Relaxed structures: Pm-3m NbIr3(110) on Fm-3m CaF2(110)

1 cell of NbIr3(110) on 1 of CaF2(110), with [001] along [1-10]; the film is strained by −1.3% and −1.3% in the plane and +0.9% along its normal. The learned potential PET-MAD placed the film on the substrate, for up to three pairs of terminations. DFT then relaxed up to 6 Å on each side of the interface, with the rest of the substrate held and the rest of the film rigid, and the same atoms of each slab alone.

The interface (10 Ca, 20 F, 15 Ir and 5 Nb atoms), relaxed in r2SCAN+rVV10:
50
Lattice="3.8374 0 0 0 5.4269 0 0 0 46.08" pbc="T T F"
F 0.003 1.426 7.067
F 0.003 4 7.075
Ca 1.921 2.713 7.255
Ca 0.001 0 8.926
F 1.921 1.349 9.03
F 1.921 4.078 9.031
F 0.001 1.355 10.913
Ca 1.919 2.713 10.949
F 0.001 4.071 10.914
Ca 0 0 12.843
F 1.919 1.357 12.843
F 1.919 4.07 12.843
F 0 1.357 14.762
Ca 1.919 2.713 14.762
F 0 4.07 14.762
Ca 0 0 16.68
F 1.919 1.357 16.68
F 1.919 4.07 16.68
F 0 1.357 18.599
Ca 1.919 2.713 18.599
F 0 4.07 18.599
F 1.921 1.361 20.55
F 1.921 4.081 20.483
Ca 0.002 5.414 20.518
F 0.004 3.99 22.334
Ca 1.923 2.728 22.426
F 0.004 1.306 22.546
F 1.923 4.331 24.032
Ca 0.006 5.359 24.363
F 1.93 1.609 24.608
Nb 1.942 1.853 26.704
Ir 1.945 4.524 26.846
Ir 0.026 0.502 27.904
Ir 0.026 3.154 27.951
Ir 1.945 1.817 29.434
Nb 1.945 4.541 29.436
Ir 0.026 0.467 30.802
Ir 0.026 3.174 30.804
Nb 1.945 1.819 32.195
Ir 1.945 4.533 32.195
Ir 0.026 0.463 33.583
Ir 0.027 3.177 33.579
Ir 1.945 1.821 34.947
Nb 1.946 4.534 34.98
Ir 0.026 0.467 36.325
Ir 0.028 3.171 36.327
Ir 1.948 4.535 37.681
Nb 1.947 1.823 37.808
Ir 0.03 0.472 38.981
Ir 0.028 3.17 38.98

The strained slab of Pm-3m NbIr3(110) alone (15 Ir and 5 Nb atoms), relaxed in r2SCAN+rVV10:
20
Lattice="3.8374 0 0 0 5.4269 0 0 0 25.6" pbc="T T F"
Nb 1.967 1.802 6.715
Ir 1.967 4.515 6.694
Ir 0.048 0.451 7.856
Ir 0.048 3.152 7.856
Ir 1.967 1.802 9.31
Nb 1.967 4.515 9.363
Ir 0.048 0.449 10.722
Ir 0.048 3.154 10.722
Nb 1.967 1.801 12.118
Ir 1.967 4.515 12.118
Ir 0.048 0.445 13.506
Ir 0.049 3.159 13.502
Ir 1.967 1.803 14.87
Nb 1.968 4.516 14.903
Ir 0.048 0.449 16.248
Ir 0.049 3.153 16.25
Ir 1.97 4.517 17.605
Nb 1.968 1.804 17.731
Ir 0.052 0.454 18.904
Ir 0.05 3.152 18.903

The interface (10 Ca, 20 F, 15 Ir and 5 Nb atoms), relaxed in r2SCAN+rVV10:
50
Lattice="3.8374 0 0 0 5.4269 0 0 0 44.8" pbc="T T F"
F 0.003 1.426 6.515
F 0.003 4 6.523
Ca 1.921 2.713 6.703
Ca 0.001 0 8.374
F 1.921 1.349 8.477
F 1.921 4.078 8.479
F 0.001 1.355 10.361
Ca 1.919 2.713 10.397
F 0.001 4.071 10.362
Ca 0 0 12.291
F 1.919 1.357 12.291
F 1.919 4.07 12.291
F 0 1.357 14.209
Ca 1.919 2.713 14.209
F 0 4.07 14.209
Ca 0 0 16.128
F 1.919 1.357 16.128
F 1.919 4.07 16.128
F 0 1.357 18.047
Ca 1.919 2.713 18.047
F 0 4.07 18.047
Ca 0 0 19.955
F 1.919 1.357 19.964
F 1.919 4.069 19.964
F 0 1.361 21.869
Ca 1.919 2.714 21.894
F 0 4.07 21.869
Ca 0 0.001 23.754
F 1.919 1.347 23.779
F 1.919 4.081 23.779
Ir 1.923 1.365 26.074
Ir 1.923 4.063 26.074
Nb 0.004 0.001 27.268
Ir 0.004 2.714 27.407
Ir 1.923 1.357 28.738
Ir 1.923 4.071 28.738
Ir 0.004 0.001 30.125
Nb 0.004 2.714 30.086
Ir 1.923 1.356 31.498
Ir 1.923 4.071 31.494
Ir 0.004 2.714 32.883
Nb 0.004 5.426 32.883
Ir 1.923 1.351 34.263
Ir 1.923 4.073 34.266
Nb 0.005 2.713 35.646
Ir 0.003 5.425 35.678
Ir 1.923 1.346 37.1
Ir 1.923 4.077 37.1
Nb 0.006 0.002 38.302
Ir 0.005 2.708 38.276

The strained slab of Pm-3m NbIr3(110) alone (15 Ir and 5 Nb atoms), relaxed in r2SCAN+rVV10:
20
Lattice="3.8374 0 0 0 5.4269 0 0 0 25.6" pbc="T T F"
Ir 1.925 1.339 6.685
Ir 1.925 4.093 6.685
Nb 0.007 0.002 7.892
Ir 0.007 2.716 7.968
Ir 1.925 1.364 9.368
Ir 1.925 4.068 9.368
Ir 0.007 0.002 10.731
Nb 0.007 2.715 10.698
Ir 1.925 1.358 12.1
Ir 1.925 4.072 12.096
Nb 0.007 0.001 13.484
Ir 0.006 2.715 13.484
Ir 1.926 1.353 14.864
Ir 1.925 4.074 14.867
Nb 0.008 2.715 16.248
Ir 0.005 0 16.279
Ir 1.925 1.347 17.701
Ir 1.925 4.078 17.701
Nb 0.009 0.004 18.903
Ir 0.008 2.71 18.878
